Relaxed surfaces of Ba8Ru7O24 (P-3m1)

Miller indices refer to the conventional cell with roughly a = 5.7 Å, c = 19.0 Å. A slab's termination, or an adsorbate's site, needn't be the most stable one. Unless it was free, the lattice is the bulk crystal's, which may come from another functional.

A (01-11) slab (24 Ba, 72 O and 21 Ru atoms, net moment 1 μB), relaxed in r2SCAN:
117
Lattice="5.7374 0 0 -2.8687 19.665 0 0 0 30.5074" pbc="T T F"
O -0.143 13.59 7.208
O 2.874 4.572 8.076
Ba 0.019 4.251 8.167
O 1.513 11.738 8.658
Ru 0.474 13.179 8.722
O 0.019 6.944 9.057
Ba 2.882 7.019 9.095
O -1.735 15.081 9.142
O 1.485 2.325 9.25
O 4.28 2.318 9.246
O -0.025 19.289 9.207
Ba 2.874 19.493 9.193
Ru 2.883 3.686 9.732
O 1.45 14.315 9.815
O 2.91 9.494 10.062
Ba 0.039 9.774 10.104
O -0.583 12.514 10.05
Ru 2.788 15.859 10.089
Ru 2.892 1.309 10.282
O 1.387 4.946 10.386
O 4.37 4.959 10.36
O 1.264 17.056 10.492
O -1.743 17.432 10.463
Ru 0.008 6.288 10.867
Ru -0.068 18.354 10.92
Ba 2.828 12.249 11.115
O 4.174 0.137 11.325
O 1.579 0.267 11.359
O 1.425 7.535 11.354
O 4.336 7.536 11.357
O 2.928 2.842 11.575
Ba 0.025 2.79 11.777
Ru 2.889 8.938 11.863
Ba -0.091 15.032 11.936
O 2.888 15.363 11.938
O 1.54 10.139 12.29
O 4.212 10.141 12.303
O -0.021 5.595 12.734
Ba 2.863 5.44 12.789
O -0.102 17.8 12.906
Ba 2.811 17.953 12.903
O -1.599 13.262 13.295
O 1.476 13.283 13.251
O 2.876 8.179 13.792
Ba -0.004 8.375 13.758
Ru 2.808 14.446 13.8
Ba 2.867 0.94 13.851
O -0.021 0.888 13.989
O 4.404 3.515 14.194
O 1.339 3.574 14.173
O -1.44 15.848 14.346
O 1.337 15.868 14.285
Ru -0.007 4.955 14.626
Ba 2.826 11.093 14.764
Ru -0.04 17.126 14.793
O -0.073 10.846 14.916
Ru 0.005 2.49 15.225
O 1.452 6.247 15.179
O 4.226 6.195 15.182
O 1.36 18.445 15.239
O -1.419 18.454 15.285
O 2.784 13.821 15.528
Ru 2.843 7.539 15.652
Ba -0.048 13.572 15.681
Ru -0.006 0.049 15.819
O 1.466 8.834 16.101
O 4.244 8.785 16.16
O 4.389 1.424 16.273
O 1.359 1.478 16.271
O -0.004 4.103 16.437
Ba 2.865 4.047 16.595
Ru -0.046 10.221 16.644
Ba 2.861 16.288 16.69
O -0.006 16.488 16.653
O -1.385 11.378 17.19
O 1.277 11.412 17.152
Ba -0.035 6.717 17.54
O 2.795 6.865 17.538
O 2.918 19.082 17.714
Ba 0.028 19.23 17.655
O 1.349 14.532 18.14
O -1.322 14.523 18.159
O 0.04 9.308 18.509
Ba 2.795 9.636 18.509
Ru 0.023 15.73 18.582
Ba 0.044 2.201 18.675
O 2.945 2.158 18.875
O 1.599 4.732 19.083
O 4.194 4.863 19.118
O -1.441 17.116 19.098
O 1.47 17.146 19.078
Ba -0.028 12.417 19.328
Ru 2.822 6.312 19.522
Ru 2.898 18.378 19.579
O 4.153 7.611 19.949
O 1.145 7.234 19.973
O 1.428 0.036 20.079
O 4.411 0.06 20.077
Ru 2.913 3.692 20.165
Ba 2.914 14.891 20.343
Ru -0.061 8.806 20.356
O 2.297 12.143 20.395
O 0.058 15.173 20.383
O -1.4 10.35 20.634
Ru 2.911 1.315 20.717
O 1.51 2.672 21.198
O 4.303 2.69 21.202
Ba 0.026 5.175 21.25
O 2.865 5.38 21.236
O 1.148 9.575 21.315
Ba 0.033 17.648 21.351
O 2.89 17.718 21.389
Ru 3.358 11.486 21.724
O -1.346 12.931 21.784
Ba 0.045 0.749 22.283
O 2.92 0.429 22.373
O 2.743 11.075 23.239

A (0001) slab (8 Ba, 24 O and 7 Ru atoms), relaxed in r2SCAN:
39
Lattice="5.7374 0 0 -2.8687 4.9687 0 0 0 32.7469" pbc="T T F"
Ba 2.869 1.656 8.086
O 0 1.748 8.259
O -1.355 4.095 8.259
O 1.355 4.095 8.259
Ru 0 3.312 9.188
Ba 0 0 10.312
O 2.869 0.066 10.513
O 1.491 2.452 10.513
O 4.246 2.452 10.513
Ru 2.869 1.656 11.596
O 1.461 0.844 12.766
O 4.276 0.844 12.766
Ba 0 3.312 12.817
O 2.869 3.282 12.766
Ru 0 0 13.839
O 0 1.542 15.074
O -1.533 4.198 15.074
O 1.533 4.198 15.074
Ba 2.869 1.656 15.199
Ru 0 0 16.373
Ba 0 3.312 17.548
O 1.335 0.771 17.673
O 4.402 0.771 17.673
O 2.869 3.427 17.673
Ru 0 0 18.908
Ba 2.869 1.656 19.93
O 0 1.687 19.981
O -1.408 4.125 19.981
O 1.408 4.125 19.981
Ru 0 3.312 21.151
O -1.378 2.517 22.234
O 1.378 2.517 22.234
O 0 4.903 22.234
Ba 0 0 22.435
Ru 2.869 1.656 23.559
O 1.513 0.874 24.487
O 4.224 0.874 24.487
O 2.869 3.221 24.487
Ba 0 3.312 24.661

A (10-10) slab (24 Ba, 72 O and 21 Ru atoms, net moment 2 μB), relaxed in r2SCAN:
117
Lattice="5.7374 0 0 0 19.0269 0 0 0 30.7553" pbc="T T F"
O 5.267 5.846 7.571
O 1.271 12.89 8.272
O 4.411 12.788 8.365
O 1.577 7.964 8.506
O 2.862 17.715 8.69
Ba 5.697 3.464 8.785
Ru 0.15 6.98 8.751
Ba 0.015 17.704 8.769
O 2.746 3.749 8.94
Ba 5.702 10.54 8.94
Ru 5.707 13.956 8.893
O 1.372 15.43 9.413
O 4.34 15.393 9.411
O 4.184 1.35 9.539
O 1.505 1.278 9.568
O 4.724 8.078 9.668
Ru 2.856 16.422 10.163
Ru 2.866 19.011 10.237
O 0.174 5.762 10.279
Ru 2.824 2.556 10.353
Ba 2.948 6.134 10.404
Ba 2.835 13.049 10.47
O 0.035 13.4 10.685
O 1.521 17.726 10.985
O 4.23 17.758 10.966
O 4.268 3.631 11.219
O 1.273 10.925 11.194
O 4.394 10.951 11.215
O 1.334 3.471 11.315
O 2.86 1.163 11.875
Ba 5.707 1.107 12.029
O 2.867 15.379 11.979
Ru 5.721 4.767 12.087
Ru 5.712 11.921 12.098
Ba 5.727 15.609 12.062
O 2.772 8.154 12.193
Ba 5.665 8.478 12.278
O 4.355 5.949 12.75
O 1.397 5.842 12.799
O 1.467 13.113 12.984
O 4.246 13.116 12.977
O 5.714 10.833 13.58
Ba 2.868 17.889 13.629
Ba 2.828 3.48 13.721
O 5.617 3.704 13.668
Ru 2.818 7.11 13.726
Ru 2.861 14.27 13.699
O 0.004 17.822 13.743
Ba 2.833 10.618 13.776
O 1.491 15.481 14.419
O 4.258 15.456 14.419
O 4.38 1.295 14.546
O 1.297 1.367 14.532
O 1.494 8.092 14.53
O 4.129 8.133 14.51
Ru 5.726 0.046 15.322
O 2.845 5.779 15.324
Ru 0.008 16.539 15.296
Ru 5.704 2.562 15.367
Ba 5.693 6.097 15.42
Ba 5.723 12.975 15.375
O 2.854 13.261 15.366
O 1.336 17.82 16.058
O 4.411 17.758 16.086
O 1.412 3.633 16.273
O 4.218 3.583 16.26
O 1.544 10.941 16.303
O 4.178 10.957 16.327
O 5.72 1.277 16.919
O 0.068 15.417 16.903
Ru 2.829 4.794 17.02
Ba 2.894 15.579 16.962
Ba 2.847 1.177 17.051
Ba 2.822 8.494 17.076
Ru 2.848 11.981 17.08
O 5.697 8.254 17.24
O 4.226 5.926 17.735
O 1.464 5.958 17.766
O 1.389 13.196 17.899
O 4.314 13.269 17.886
Ba 5.698 3.431 18.649
O 2.845 10.968 18.644
Ru 0.019 14.325 18.614
Ba 0.033 17.946 18.622
O 2.815 3.667 18.699
Ru 5.673 7.145 18.701
Ba 5.685 10.645 18.651
O 2.888 17.912 18.758
O 4.423 15.65 19.308
O 1.484 15.517 19.395
O 1.215 8.097 19.642
O 4.321 8.079 19.556
O 1.466 1.249 19.688
O 4.178 1.319 19.663
O 5.599 5.622 20.072
O 5.684 13.398 20.206
Ba 2.799 5.954 20.293
Ru 2.945 16.521 20.294
Ru 2.856 0.019 20.418
Ru 2.826 2.585 20.509
Ba 2.924 12.902 20.509
O 1.564 17.687 21.143
O 4.259 17.805 21.082
O 4.304 3.543 21.279
O 1.324 3.575 21.254
O 4.85 10.971 21.351
O 3.08 15.331 21.698
Ru 5.677 4.958 21.835
Ba 5.683 1.22 21.898
Ba 0.139 15.473 21.883
O 2.83 1.284 21.972
Ba 5.556 8.284 22.021
O 1.237 6.095 22.413
O 4.361 5.971 22.521
Ru 0.368 11.563 22.499
O 1.105 13.167 22.706
O 0.905 10.22 23.469

A (01-11) slab (24 Ba, 72 O and 21 Ru atoms), relaxed in r2SCAN:
117
Lattice="5.7374 0 0 -2.8687 19.665 0 0 0 30.0409" pbc="T T F"
O 2.917 12.794 6.956
O -0.813 10.942 8.045
Ba 2.715 15.312 8.081
O -0.176 15.573 8.185
Ru 3.561 11.978 8.347
Ba 0.015 5.796 8.759
O 2.883 5.918 8.777
O 2.741 17.932 9.037
Ba -0.083 18.186 9.064
O 1.337 0.955 9.187
O 4.431 1.052 9.151
O 2.549 11.047 9.498
O -1.515 13.296 9.467
O 1.33 13.601 9.454
Ru 0.021 2.41 9.584
O 0.026 8.2 9.686
Ba 2.915 8.415 9.793
O 1.443 3.789 9.86
O 4.339 3.822 9.893
Ru -0.057 14.736 9.876
Ru 2.862 19.624 10.169
Ru 2.878 5.014 10.423
O -1.678 15.849 10.453
O 1.14 16.103 10.486
Ba 0.152 11.155 10.817
Ru 2.778 17.232 10.907
O 1.443 6.251 11.062
O 4.276 6.282 11.075
O 0.027 1.621 11.333
O -1.525 18.589 11.306
O 1.469 18.704 11.281
Ba 2.88 1.577 11.393
Ru 0.013 7.714 11.515
O -0.072 13.99 11.738
Ba 2.795 13.828 11.824
O 1.359 8.92 11.911
O -1.299 8.955 11.909
O 2.858 4.201 12.314
Ba -0.01 4.261 12.436
Ba -0.071 16.697 12.796
O 2.815 16.688 12.885
O -1.383 12.015 13.083
O 1.28 12.018 13.112
Ba 2.854 7.153 13.406
O -0.013 7.022 13.471
Ru -0.07 13.205 13.604
Ba 2.859 19.371 13.719
O 1.523 2.271 13.874
O 4.189 2.276 13.873
O -0.01 19.219 13.908
O -1.531 14.644 14.135
Ru 2.851 3.681 14.236
O 1.435 14.646 14.155
Ba -0.062 9.863 14.459
O 2.81 9.572 14.636
O 1.382 4.982 14.729
O 4.299 4.992 14.719
Ru 2.827 15.877 14.689
Ru 2.858 1.249 14.99
Ru -0.042 6.286 15.291
O -0.059 12.59 15.344
O -1.486 17.181 15.251
O 1.431 17.171 15.261
Ba 2.807 12.3 15.52
Ru -0.018 18.481 15.744
O 1.338 7.519 15.845
O 4.303 7.517 15.825
O 1.524 0.226 16.106
O 4.189 0.222 16.107
O 2.859 2.944 16.072
Ba -0.01 2.791 16.261
Ru 2.799 8.957 16.376
O 2.856 15.141 16.51
Ba -0.015 15.009 16.574
O 1.486 10.148 16.897
O 4.148 10.144 16.868
O -0.054 5.475 17.095
Ba 2.797 5.465 17.184
Ba 2.859 17.901 17.544
O -0.01 17.961 17.666
O -1.51 13.242 18.069
O 1.57 13.207 18.071
O 2.797 8.173 18.242
Ba -0.074 8.335 18.157
Ru 2.882 14.448 18.465
O 0.027 0.876 18.647
Ba 2.881 0.92 18.587
O 4.337 3.458 18.699
O 1.344 3.573 18.674
O -1.425 15.912 18.918
O 1.407 15.88 18.905
Ru -0.091 4.93 19.073
Ba 3.021 11.007 19.162
O 4.009 6.059 19.493
O 1.191 6.314 19.527
Ru 0.01 17.148 19.557
Ru -0.006 2.538 19.811
Ru 2.812 7.427 20.104
O 1.47 18.34 20.087
O -1.426 18.374 20.12
Ba 0.047 13.747 20.187
O 2.895 13.962 20.295
Ru 0.021 0.087 20.396
O 4.199 8.561 20.527
O 1.353 8.866 20.514
O -0.319 11.115 20.481
O 4.432 1.446 20.829
O 1.338 1.542 20.793
Ba 2.785 3.976 20.916
O -0.127 4.23 20.943
O 0.014 16.244 21.204
Ba 2.884 16.367 21.221
Ru 0.692 10.185 21.633
O 2.693 6.589 21.795
Ba -0.154 6.85 21.899
O 2.056 11.221 21.935
O 0.048 9.37 23.024

A (10-12) slab (24 Ba, 72 O and 21 Ru atoms), relaxed in r2SCAN:
117
Lattice="5.7374 0 0 0 21.4657 0 0 0 30.5475" pbc="T T F"
O 1.395 9.083 7.719
O 4.342 9.083 7.719
Ba 0 11.528 8.151
O 2.869 11.316 8.407
Ru 2.869 9.53 8.593
O 1.379 13.915 8.628
O 4.358 13.915 8.628
Ba 2.869 16.159 8.878
O 0 16.347 8.903
Ru 0 14.53 9.678
O 2.869 8.326 9.933
Ba 0 8.097 9.998
O 1.294 10.497 10.453
O 4.443 10.497 10.453
Ru 0 1.102 10.693
Ba 2.869 12.799 10.683
O 1.377 18.293 10.725
O 4.361 18.293 10.725
Ru 0 16.889 10.815
O 0 20.77 10.839
O 0 12.903 10.852
O 1.355 15.45 10.989
O 4.383 15.45 10.989
O 1.553 1.895 11.067
O 4.184 1.895 11.067
Ba 2.869 20.521 11.091
Ru 0 11.085 11.679
O 2.869 4.198 11.811
Ru 0 19.113 11.966
Ba 0 4.49 12.079
O 1.312 6.95 12.257
O 4.426 6.95 12.257
Ba 2.869 9.203 12.481
Ru 2.869 2.557 12.596
O 0 9.37 12.596
Ba 2.869 17.045 12.842
O 0 17.285 12.77
O 1.429 11.701 12.954
O 4.309 11.701 12.954
O 1.477 19.749 13.23
O 4.261 19.749 13.23
O 2.869 14.078 13.323
Ba 0 14.292 13.295
Ru 0 7.513 13.435
O 2.869 0.605 13.483
O 1.518 3.02 13.765
O 4.219 3.02 13.765
Ba 0 0.775 13.868
Ru 2.869 12.298 14.157
O 0 5.855 14.293
Ba 2.869 5.587 14.351
Ru 2.869 20.356 14.486
O 1.479 8.17 14.811
O 4.258 8.17 14.811
O 2.869 10.558 15.187
Ba 0 10.665 15.209
O 1.526 16.072 15.154
O 4.211 16.072 15.154
Ru 2.869 14.568 15.279
Ba 0 18.471 15.348
O 1.526 13.064 15.404
O 4.211 13.064 15.404
O 2.869 18.578 15.369
O 1.479 20.966 15.747
O 4.258 20.966 15.747
Ru 2.869 8.781 16.072
Ba 2.869 2.084 16.207
O 0 1.816 16.265
Ru 2.869 16.839 16.4
Ba 0 6.896 16.69
O 1.518 4.651 16.793
O 4.219 4.651 16.793
Ru 0 0.158 17.123
O 2.869 7.067 17.076
O 2.869 15.059 17.234
O 1.477 9.389 17.327
O 4.26 9.389 17.327
Ba 0 14.844 17.262
O 1.429 17.436 17.603
O 4.309 17.436 17.603
Ba 2.869 12.091 17.715
O 0 11.852 17.787
Ru 2.869 5.114 17.962
O 0 19.767 17.962
Ba 2.869 19.934 18.077
O 1.312 0.721 18.3
O 4.426 0.721 18.3
Ba 0 3.182 18.479
Ru 0 10.024 18.591
O 2.869 3.473 18.746
Ru 0 18.052 18.878
O 1.554 5.776 19.492
O 4.184 5.776 19.492
Ba 2.869 8.615 19.467
O 1.355 13.687 19.569
O 4.383 13.687 19.569
O 0 8.367 19.717
Ru 0 12.247 19.742
O 0 16.234 19.705
O 1.376 10.843 19.833
O 4.361 10.843 19.833
Ru 0 6.569 19.865
Ba 2.869 16.338 19.874
O 1.294 18.639 20.104
O 4.443 18.639 20.104
O 2.869 20.81 20.624
Ba 0 21.04 20.56
Ru 0 14.607 20.879
O 0 12.791 21.655
Ba 2.869 12.978 21.68
O 1.38 15.222 21.929
O 4.358 15.222 21.929
Ru 2.869 19.606 21.964
O 2.869 17.82 22.15
Ba 0 17.609 22.407
O 1.395 20.054 22.839
O 4.342 20.054 22.839

A (10-11) slab (24 Ba, 72 O and 21 Ru atoms), relaxed in r2SCAN:
117
Lattice="5.7374 0 0 2.8687 19.665 0 0 0 29.4087" pbc="T T F"
Ba 2.869 17.323 8.124
O 5.737 17.493 8.103
Ru 2.869 4.226 8.414
O 4.357 15.076 8.351
O 7.117 15.076 8.351
Ba 5.737 12.628 8.489
O 1.32 5.095 8.584
O 4.417 5.095 8.584
O 1.525 10.22 8.644
O 4.212 10.22 8.644
O 5.737 7.492 8.739
O 2.869 12.655 8.807
Ba 2.869 7.816 8.883
O 2.869 2.515 8.978
Ru 5.737 15.883 9.248
Ba 5.737 2.358 9.293
O 1.488 0.097 9.446
O 4.249 0.097 9.446
Ru 2.869 11.018 9.539
Ru 5.737 6.108 9.914
Ru 5.737 18.423 9.854
O 4.38 17.058 10.346
O 7.095 17.058 10.346
Ru 2.869 1.182 10.466
Ba 2.869 14.52 10.666
O 5.737 14.515 10.735
O 1.362 6.845 10.916
O 4.375 6.845 10.916
O 4.408 12.084 10.884
O 7.067 12.084 10.884
Ba 5.737 9.42 11.041
O 2.869 9.854 10.952
O 5.737 4.414 11.254
O 1.391 2.088 11.541
O 4.346 2.088 11.541
Ba 2.869 4.694 11.595
O 5.737 19.25 11.67
Ba 2.869 19.051 11.788
Ru 5.737 12.916 11.967
Ru 5.737 2.975 12.624
Ba 5.737 16.426 12.83
O 2.869 16.239 12.914
O 4.322 13.827 13.058
O 7.152 13.827 13.058
Ba 2.869 11.274 13.214
O 5.737 11.482 13.25
O 1.326 9.052 13.507
O 4.412 9.052 13.507
O 1.389 3.836 13.706
O 4.348 3.836 13.706
O 2.869 6.222 13.704
Ba 5.737 6.505 13.651
Ba 2.869 1.341 13.903
O 5.737 1.427 13.904
Ru 2.869 14.678 14.119
O 4.205 18.601 14.259
O 7.269 18.601 14.259
Ru 5.737 9.831 14.513
Ru 2.869 17.154 14.707
Ru 2.869 4.812 14.901
O 4.205 15.706 15.154
O 7.269 15.706 15.154
Ru 2.869 19.63 15.295
O 2.869 13.216 15.509
Ba 5.737 13.302 15.511
O 5.737 8.421 15.71
O 4.258 10.807 15.708
O 7.217 10.807 15.708
Ba 2.869 8.138 15.763
O 1.543 5.591 15.907
O 4.194 5.591 15.907
O 2.869 3.161 16.164
Ba 5.737 3.368 16.199
O 1.454 0.816 16.356
O 4.284 0.816 16.356
O 2.869 18.068 16.5
Ba 5.737 17.882 16.583
Ru 2.869 11.667 16.79
Ru 2.869 1.726 17.447
Ba 2.869 15.257 17.626
O 5.737 15.058 17.744
Ba 5.737 9.948 17.818
O 4.26 12.555 17.873
O 7.215 12.555 17.873
O 2.869 10.228 18.16
Ba 2.869 5.222 18.373
O 1.539 2.559 18.53
O 4.198 2.559 18.53
O 5.737 4.789 18.462
O 1.506 7.798 18.499
O 4.231 7.798 18.499
O 2.869 0.127 18.679
Ba 5.737 0.123 18.748
Ru 5.737 13.461 18.948
O 4.38 17.25 19.068
O 7.095 17.25 19.068
Ru 2.869 8.535 19.5
Ru 5.737 15.885 19.56
Ru 5.737 3.625 19.874
O 4.357 14.545 19.967
O 7.118 14.545 19.967
Ba 2.869 12.285 20.121
Ru 5.737 18.424 20.166
O 5.737 12.127 20.436
Ba 5.737 6.827 20.531
O 5.737 1.988 20.606
O 2.869 7.151 20.675
O 1.343 4.423 20.77
O 4.394 4.423 20.77
O 1.549 9.547 20.83
O 4.188 9.547 20.83
Ba 2.869 2.014 20.925
Ru 5.737 10.416 21
O 4.357 19.232 21.063
O 7.118 19.232 21.063
O 5.737 16.815 21.311
Ba 2.869 16.984 21.289

A (11-20) slab (32 Ba, 96 O and 28 Ru atoms, net moment 4 μB), relaxed in r2SCAN:
156
Lattice="9.9374 0 0 0 19.0269 0 0 0 27.3337" pbc="T T F"
O 4.159 17.596 8.035
O 5.676 1.286 8.085
O 0.633 8.061 8.079
O 9.306 10.98 8.082
O 4.045 3.805 8.207
O 5.865 15.211 8.202
O 7.413 6.169 8.419
O 2.513 12.865 8.413
O 3.067 8.009 9.209
O 6.878 11.021 9.217
Ru 4.943 2.65 9.299
O 6.706 3.616 9.29
Ba 4.897 6.086 9.327
Ba 1.693 10.431 9.349
Ba 5.043 12.947 9.325
Ru 4.982 16.412 9.257
O 6.497 17.691 9.309
Ru 4.956 18.987 9.295
O 3.448 1.28 9.396
O 0.015 5.688 9.433
Ru 1.45 7.129 9.367
Ba 8.252 8.557 9.365
Ru 8.487 11.893 9.378
O 0.014 13.344 9.447
O 3.316 15.333 9.414
Ba 8.007 1.165 9.481
Ba 1.733 3.5 9.477
Ru 8.146 4.918 9.514
Ru 1.79 14.095 9.535
Ba 8.214 15.541 9.454
Ba 1.89 17.913 9.512
O 0.865 15.595 10.544
O 9.067 3.454 10.588
O 5.74 1.239 10.678
O 2.506 5.799 10.726
O 7.442 13.245 10.714
O 4.192 17.787 10.689
O 9.162 17.759 10.741
O 0.736 1.237 10.783
O 0.809 8.123 10.757
O 5.891 8.076 10.786
O 9.138 10.917 10.766
O 4.024 10.986 10.781
O 4.11 3.572 10.944
O 5.848 15.497 10.917
O 7.5 5.685 11.105
O 2.396 13.368 11.121
Ru 9.88 2.523 12.143
Ru 0.064 16.511 12.126
O 8.358 1.235 12.165
O 1.634 3.641 12.181
Ru 3.274 4.795 12.231
O 4.878 5.883 12.206
Ru 6.59 7.147 12.233
O 8.117 8.169 12.203
Ba 3.29 8.42 12.239
Ba 6.639 10.583 12.234
O 1.816 10.875 12.22
Ru 3.338 11.894 12.242
O 5.058 13.179 12.185
Ru 6.666 14.256 12.221
O 8.32 15.401 12.173
O 1.601 17.764 12.213
Ba 6.611 17.879 12.242
Ru 0.006 19.017 12.151
Ba 3.368 1.187 12.265
Ba 6.542 3.462 12.315
Ba 9.916 6.084 12.302
Ba 0.011 12.952 12.319
Ba 3.408 15.589 12.318
O 0.75 1.281 13.502
O 2.431 5.979 13.527
O 5.783 8.212 13.491
O 4.165 10.833 13.48
O 7.503 13.063 13.523
O 9.242 17.773 13.524
O 8.995 3.669 13.63
O 0.943 15.367 13.644
O 4.026 3.669 13.704
O 5.912 15.367 13.69
O 5.718 1.281 13.832
O 7.399 5.979 13.806
O 0.815 8.212 13.842
O 2.534 13.063 13.811
O 4.273 17.773 13.81
O 9.134 10.833 13.854
Ba 1.573 3.462 15.019
Ba 4.947 6.084 15.032
Ba 4.98 12.952 15.015
Ba 8.376 15.589 15.016
Ba 8.337 1.187 15.069
Ru 8.243 4.795 15.103
O 9.846 5.883 15.128
Ru 1.621 7.147 15.101
O 3.148 8.169 15.131
Ba 8.259 8.42 15.095
Ba 1.67 10.583 15.099
O 6.785 10.875 15.114
Ru 8.306 11.894 15.092
O 0.089 13.179 15.149
Ru 1.698 14.256 15.113
O 6.57 17.764 15.12
Ba 1.642 17.879 15.092
O 3.39 1.235 15.168
Ru 4.912 2.523 15.191
O 6.603 3.641 15.152
O 3.351 15.401 15.161
Ru 5.032 16.511 15.208
Ru 4.975 19.017 15.183
O 2.531 5.685 16.229
O 7.365 13.368 16.212
O 9.079 3.572 16.39
O 0.88 15.497 16.416
O 0.923 8.076 16.548
O 5.705 1.237 16.551
O 7.474 5.799 16.608
O 5.778 8.123 16.577
O 4.169 10.917 16.567
O 8.993 10.986 16.553
O 2.473 13.245 16.62
O 4.193 17.759 16.593
O 9.161 17.787 16.644
O 0.771 1.239 16.655
O 4.098 3.454 16.746
O 5.833 15.595 16.79
Ru 3.178 4.918 17.819
Ru 6.758 14.095 17.799
Ba 6.858 17.913 17.822
Ba 3.038 1.165 17.852
O 8.417 1.28 17.938
Ba 6.702 3.5 17.856
O 4.983 5.688 17.9
O 4.983 13.344 17.886
O 8.285 15.333 17.919
Ba 3.245 15.541 17.879
Ru 9.911 2.65 18.035
O 1.738 3.616 18.044
Ba 9.866 6.086 18.007
Ru 6.418 7.129 17.967
Ba 3.284 8.557 17.969
Ba 6.661 10.431 17.985
Ru 3.519 11.893 17.956
Ba 0.075 12.947 18.009
O 1.529 17.691 18.025
Ru 9.924 18.987 18.039
O 8.036 8.009 18.125
O 1.909 11.021 18.117
Ru 0.013 16.412 18.077
O 2.445 6.169 18.914
O 7.482 12.865 18.921
O 9.014 3.805 19.127
O 0.897 15.211 19.132
O 0.708 1.286 19.249
O 5.602 8.061 19.255
O 4.338 10.98 19.252
O 9.128 17.596 19.299
